Ni5GeS2 (I4/mmm)

The starting structure is a guess, made by putting other elements into another crystal's structure, and relaxing or resizing it with learned potentials.

How was it computed?
We optimised the atoms and lattice with plane-wave r2SCAN+rVV10 in our DFT code, keeping the symmetry. We then ran the hybrid HSE06 (our DFT code) and the hybrid HISS (our DFT code) on the result. For comparison we relaxed it with rVV10 (our DFT code).

Computing times, on virtual CPUs of a shared AMD EPYC server
Method | k-points | One run
r2SCAN+rVV10 (our DFT code) | 11×11×11 | 1.7 min on 1 CPU
r2SCAN+rVV10 (VASP) | 11×11×11 | not given
rVV10 (our DFT code) | 11×11×11 | 68 s on 1 CPU
r2SCAN (our DFT code) | 11×11×11 | 51 s on 1 CPU
rMGGAC (VASP) | 11×11×11 | not given
HISS (our DFT code) | 10×10×10 | 48 s on 16 CPUs
HSE06 (our DFT code) | 10×10×10 | 46 s on 16 CPUs
PBEsol+DMFT (w2dynamics) | 10×10×10 | not given
One run is the wall time to compute the 8-atom cell from scratch, at fixed geometry with those k-points, plus any analysis of its bands, orbitals and charges, which differs between methods. DMFT's k-points and times are for primitive cells, which can have fewer atoms, and one run covers its bands and all the iterations of its loop.

The properties listed below are for a state with no moment on Ni. The formation energy's elemental references include the S8 molecule. HSE06 tends to make a metal's bands too wide and its moments too large, so a GGA is often nearer to measurement. HISS tends to make a metal's bands too wide and its moments too large, so a GGA is often nearer to measurement. HISS is a doubly range-separated hybrid on PBE, with exact exchange only at middle range. The density of states is a broadened average over interpolated bands, and can be 20% or more from the value at the Fermi level itself. The k-mesh alone can make changes of about 3% in the density of states, so its trend here is hardly resolved.

Where are the atoms?
Tetragonal, I4/mmm (No. 139), with a = 3.534 Å, c = 17.061 Å
S 4e (0, 0, 0.1791)
Ni 2a (0, 0, 0), 8g (0, 1/2, 0.1036)
Ge 2b (0, 0, 1/2)

What does the calculation predict?
Property | Method and value
Formation energy (eV/atom) | r2SCAN+rVV10 gives −0.407, rVV10 gives −0.357
Volume per atom (Å³) | r2SCAN+rVV10 gives 13.32, rVV10 gives 14.05
Bulk modulus (GPa) | rVV10 gives 65
Density of states at E_F (states/eV per atom) | r2SCAN+rVV10 gives 0.62, HSE06 gives 0.45, rVV10 gives 0.69, HISS gives 0.39
Shear modulus (GPa) | rVV10 gives 35
Highest phonon at Γ (cm⁻¹) | rVV10 gives 342

It has no band gap in r2SCAN+rVV10, and the states at the Fermi level are mainly Ni d. It has none in HISS or HSE06 either. Dynamical mean-field theory (PBEsol+DMFT in w2dynamics; U = 8.5 eV and J = 0.93 eV on Ni d; a static U of 3 eV on S p) describes the paramagnet at 600 K. Such results depend on U and J, and some true Mott insulators stay metals. The paramagnet is a Fermi liquid. It has a mass enhancement of 1.4 and no large unscreened d moment.

What is known of its stability?
At 0 K, rVV10 finds no imaginary vibration at the zone centre.